Relaxed point defects in YFe2Si3 (P-3m1)

Each is one defect in a periodic cell, named by the atoms that it adds and removes. Nearby atoms may have rearranged, and its site needn't be the most stable one. Unless it was free, the lattice is the bulk crystal's, which may come from another functional.

Ga in place of one Y atom (Fe18GaSi27Y8), relaxed in r2SCAN:
54
Lattice="5.8055 -3.3518 -6.6799 0 6.7037 -6.6799 5.8055 3.3518 6.6799" pbc="T T T"
Fe 5.806 1.117 -10.781
Fe 3.87 4.469 -10.781
Fe 7.741 4.469 -10.781
Si 5.806 3.352 -9.958
Si 5.806 1.101 -8.516
Si 3.856 4.477 -8.516
Si 7.755 4.477 -8.516
Y 3.887 -0.029 -6.68
Y 1.919 3.38 -6.68
Y 5.806 3.352 -6.685
Si 5.806 -1.184 -4.819
Si 3.864 2.231 -4.83
Si 7.747 2.231 -4.83
Si 1.877 5.62 -4.819
Si 5.806 5.593 -4.83
Si 9.734 5.62 -4.819
Fe 1.936 1.118 -4.15
Fe 9.675 1.118 -4.15
Fe 5.806 7.82 -4.15
Fe 5.806 1.111 -4.142
Fe 3.865 4.472 -4.142
Fe 7.746 4.472 -4.142
Si 3.872 0.003 -3.34
Si 7.739 0.003 -3.34
Si 1.938 3.352 -3.34
Si 5.806 3.352 -3.34
Si 9.673 3.352 -3.34
Si 3.872 6.701 -3.34
Si 7.739 6.701 -3.34
Fe 5.806 -1.117 -2.53
Fe 3.865 2.232 -2.538
Fe 7.746 2.232 -2.538
Fe 1.936 5.586 -2.53
Fe 5.806 5.592 -2.538
Fe 9.675 5.586 -2.53
Si 1.877 1.084 -1.861
Si 5.806 1.11 -1.85
Si 9.734 1.084 -1.861
Si 3.864 4.473 -1.85
Si 7.747 4.473 -1.85
Si 5.806 7.888 -1.861
Ga 0 0 0
Y 3.837 0 0
Y 7.774 0 0
Y 1.919 3.323 0
Y 5.806 3.352 0.005
Y 3.887 6.732 0
Si 3.856 2.226 1.837
Si 7.755 2.226 1.837
Si 5.806 5.603 1.837
Si 5.806 3.352 3.278
Fe 3.87 2.234 4.101
Fe 7.741 2.234 4.101
Fe 5.806 5.587 4.101

Ga in place of one Fe atom (Fe17GaSi27Y9, net moment 1.1 μB), relaxed in r2SCAN:
54
Lattice="5.8055 -3.3518 -6.6799 0 6.7037 -6.6799 5.8055 3.3518 6.6799" pbc="T T T"
Fe 3.844 4.454 -10.851
Fe 7.767 4.454 -10.851
Fe 5.806 1.105 -10.837
Si 5.806 3.352 -10.159
Si 5.806 1.095 -8.572
Si 3.807 4.433 -8.562
Si 7.804 4.433 -8.562
Ga 5.806 5.586 -7.947
Y 5.806 -3.322 -6.69
Y 3.896 -0.015 -6.69
Y 7.715 -0.015 -6.69
Y 5.806 3.192 -6.627
Si 5.806 5.586 -4.907
Si 3.828 2.233 -4.843
Si 7.783 2.233 -4.843
Si 1.912 5.55 -4.843
Si 9.699 5.55 -4.843
Si 5.806 -1.117 -4.706
Fe 1.925 1.123 -4.157
Fe 5.806 1.148 -4.172
Fe 9.686 1.123 -4.157
Fe 3.872 4.47 -4.151
Fe 7.739 4.47 -4.151
Fe 5.806 7.819 -4.151
Si 3.871 0 -3.479
Si 7.741 0 -3.479
Si 5.806 3.369 -3.383
Si 3.886 6.695 -3.383
Si 7.725 6.695 -3.383
Si 1.937 3.353 -3.335
Si 9.674 3.353 -3.335
Fe 3.877 2.207 -2.572
Fe 7.734 2.207 -2.572
Fe 1.915 5.606 -2.572
Fe 5.806 5.586 -2.562
Fe 9.697 5.606 -2.572
Si 1.916 1.128 -1.892
Si 9.695 1.128 -1.892
Si 5.806 1.19 -1.882
Si 3.846 4.455 -1.886
Si 7.765 4.455 -1.886
Si 5.806 7.849 -1.886
Y 5.806 3.401 -0.023
Y 3.913 6.679 -0.023
Y 7.698 6.679 -0.023
Y 3.732 0.08 0.053
Y 7.879 0.08 0.053
Si 3.89 2.272 1.837
Si 7.721 2.272 1.837
Si 5.806 5.586 1.836
Si 5.806 3.35 3.345
Fe 3.843 2.243 4.108
Fe 7.768 2.243 4.108
Fe 5.806 5.586 4.107

Ga in place of one Si atom (Fe18GaSi26Y9), relaxed in r2SCAN:
54
Lattice="5.8055 -3.3518 -6.6799 0 6.7037 -6.6799 5.8055 3.3518 6.6799" pbc="T T T"
Fe 5.81 1.073 -10.839
Fe 3.835 4.495 -10.839
Fe 7.785 4.495 -10.837
Ga 5.81 3.354 -10.017
Si 5.81 1.103 -8.541
Si 3.86 4.48 -8.541
Si 7.76 4.48 -8.54
Y 3.87 0.003 -6.678
Y 1.937 3.35 -6.678
Y 5.81 3.354 -6.672
Si 5.81 -1.098 -4.816
Si 3.873 2.236 -4.825
Si 7.748 2.236 -4.825
Si 1.955 5.58 -4.816
Si 5.811 5.591 -4.825
Si 9.665 5.58 -4.816
Fe 1.94 1.12 -4.13
Fe 5.81 1.129 -4.138
Fe 9.681 1.12 -4.131
Fe 3.883 4.467 -4.138
Fe 7.738 4.467 -4.138
Fe 5.81 7.824 -4.131
Si 3.871 0.01 -3.339
Si 7.75 0.01 -3.338
Si 1.944 3.347 -3.339
Si 9.676 3.347 -3.338
Si 5.81 3.354 -3.349
Si 3.883 6.706 -3.338
Si 7.736 6.706 -3.338
Fe 5.81 -1.068 -2.519
Fe 3.876 2.238 -2.545
Fe 7.745 2.238 -2.546
Fe 1.98 5.566 -2.519
Fe 5.81 5.589 -2.546
Fe 9.64 5.565 -2.518
Si 1.942 1.121 -1.851
Si 5.811 1.136 -1.854
Si 9.678 1.122 -1.852
Si 3.889 4.464 -1.854
Si 7.73 4.463 -1.854
Si 5.81 7.821 -1.852
Y 0.004 0.002 -0.005
Y 3.878 0.007 0.002
Y 7.743 0.007 0.002
Y 1.945 3.355 0.002
Y 5.81 3.354 0.002
Y 3.878 6.702 0.002
Si 3.889 2.245 1.858
Si 7.731 2.246 1.858
Si 5.811 5.572 1.858
Si 5.81 3.354 3.35
Fe 3.883 2.242 4.142
Fe 7.737 2.242 4.142
Fe 5.81 5.58 4.142
